Relaxed point defects in MgZn4O5 (P3m1)

Each is one defect in a periodic cell, named by the atoms that it adds and removes. Nearby atoms may have rearranged, and its site needn't be the most stable one. Unless it was free, the lattice is the bulk crystal's, which may come from another functional.

One interstitial O atom (Mg14O71Zn56), relaxed in r2SCAN with the lattice free:
141
Lattice="6.4977 5.6176 -0.0013 1.635 -8.4385 -0.0023 0.0095 -0.0051 -25.9637" pbc="T T T"
O 4.878 -0.957 -25.459
O 6.518 1.882 -25.465
O 1.646 -6.569 -25.405
O 3.273 -3.754 -25.446
O 6.51 -3.763 -25.445
O 1.651 -0.949 -25.444
O 3.279 1.857 -25.444
Zn 3.286 -3.761 -23.473
Zn 6.507 -3.756 -23.472
Zn 1.655 -0.967 -23.469
Zn 4.849 -0.966 -23.494
Zn 3.3 1.851 -23.468
Zn 6.519 1.909 -23.5
Zn 1.642 -6.565 -23.406
O 3.327 -5.631 -22.871
O 0.027 -0.052 -22.864
O 6.451 0.026 -22.92
O 1.66 -2.842 -22.819
O 4.897 -2.816 -22.8
O 3.258 -0.013 -22.796
O 4.902 2.815 -22.806
O 1.429 -6.432 -20.959
Mg 6.259 0.127 -20.958
Mg 3.325 -5.633 -20.881
Mg 0.024 -0.041 -20.873
Mg 1.652 -2.873 -20.835
Mg 4.883 -2.8 -20.814
Mg 3.196 -0.005 -20.809
Mg 4.892 2.872 -20.824
O 1.623 -1.018 -20.253
O 3.321 1.881 -20.261
O 3.281 -3.789 -20.231
O 6.519 -3.707 -20.222
O 4.821 -0.931 -20.226
O 6.485 1.902 -20.233
O 2.191 -6.88 -19.746
Zn 1.6 -0.946 -18.273
Zn 3.237 1.889 -18.278
Zn 6.499 1.88 -18.253
Zn 3.265 -3.767 -18.247
Zn 6.518 -3.741 -18.239
Zn 4.857 -0.931 -18.246
Zn 1.64 -6.565 -17.887
O 1.638 -2.826 -17.63
O 4.885 -2.804 -17.628
O 3.226 0.008 -17.643
O 6.482 0.006 -17.601
O 4.872 2.81 -17.632
O 3.311 -5.6 -17.521
O 6.501 5.561 -17.517
Zn 3.241 -0.001 -15.656
Zn 1.638 -2.813 -15.646
Zn 4.88 -2.812 -15.643
Zn 6.48 0.014 -15.594
Zn 4.871 2.808 -15.649
Zn 3.298 -5.609 -15.549
Zn 6.497 5.576 -15.545
O 1.628 -6.559 -15.029
O 6.48 -3.768 -14.995
O 3.257 -3.729 -14.992
O 1.646 -0.95 -14.991
O 4.865 -0.939 -15.019
O 3.273 1.855 -14.991
O 6.503 1.889 -15.015
Zn 1.632 -6.56 -13.03
Zn 6.496 -3.761 -13.013
Zn 3.256 -3.74 -13.012
Zn 1.638 -0.943 -13.011
Zn 4.873 -0.942 -13.033
Zn 3.262 1.864 -13.011
Zn 6.503 1.879 -13.029
O 3.263 -5.628 -12.426
O 1.629 -2.816 -12.401
O 4.883 -2.81 -12.404
O 8.135 -2.821 -12.428
O 3.259 -0.007 -12.4
O 6.504 -0.004 -12.429
O 4.881 2.806 -12.401
Zn 1.639 -8.438 -10.438
Zn 3.262 -5.627 -10.438
Zn 1.63 -2.815 -10.419
Zn 4.885 -2.814 -10.422
Zn 3.257 -0.004 -10.418
Zn 6.505 -0.006 -10.442
Zn 4.88 2.807 -10.419
O 1.633 -6.561 -9.832
O 3.258 -3.753 -9.82
O 6.512 -3.753 -9.821
O 1.626 -0.937 -9.818
O 4.884 -0.939 -9.816
O 3.249 1.875 -9.818
O 6.503 1.865 -9.816
Zn 1.635 -6.562 -7.848
Zn 3.258 -3.753 -7.835
Zn 6.512 -3.755 -7.836
Zn 1.629 -0.937 -7.833
Zn 4.884 -0.941 -7.832
Zn 3.252 1.873 -7.833
Zn 6.504 1.867 -7.833
O 1.64 -8.435 -7.231
O 3.26 -5.63 -7.231
O 1.634 -2.814 -7.227
O 4.886 -2.819 -7.228
O 3.257 -0.004 -7.227
O 6.512 -0.009 -7.227
O 4.88 2.807 -7.227
Zn 1.641 -8.434 -5.248
Zn 3.258 -5.631 -5.248
Zn 1.633 -2.815 -5.241
Zn 4.886 -2.819 -5.243
Zn 3.258 -0.004 -5.242
Zn 6.512 -0.01 -5.243
Zn 4.881 2.807 -5.241
O 1.637 -6.563 -4.623
O 3.259 -3.755 -4.64
O 6.514 -3.754 -4.641
O 1.628 -0.937 -4.639
O 4.884 -0.941 -4.638
O 3.251 1.874 -4.639
O 6.505 1.866 -4.636
Zn 3.261 -3.762 -2.658
Zn 6.52 -3.752 -2.661
Zn 1.625 -0.937 -2.658
Zn 4.888 -0.939 -2.656
Zn 3.248 1.876 -2.658
Zn 6.506 1.861 -2.653
Zn 1.637 -6.564 -2.639
O 3.264 -5.631 -2.009
O 1.638 -2.815 -2.041
O 4.888 -2.821 -2.044
O 0.008 -0.001 -2.007
O 3.257 -0.003 -2.043
O 6.51 -0.01 -2.009
O 4.88 2.808 -2.043
Mg 1.643 -2.813 -0.066
Mg 4.885 -2.822 -0.071
Mg 3.255 -0.005 -0.068
Mg 4.879 2.811 -0.068
Mg 3.264 -5.637 -0.02
Mg 0.006 0.002 -0.019
Mg 6.511 -0.008 -0.019
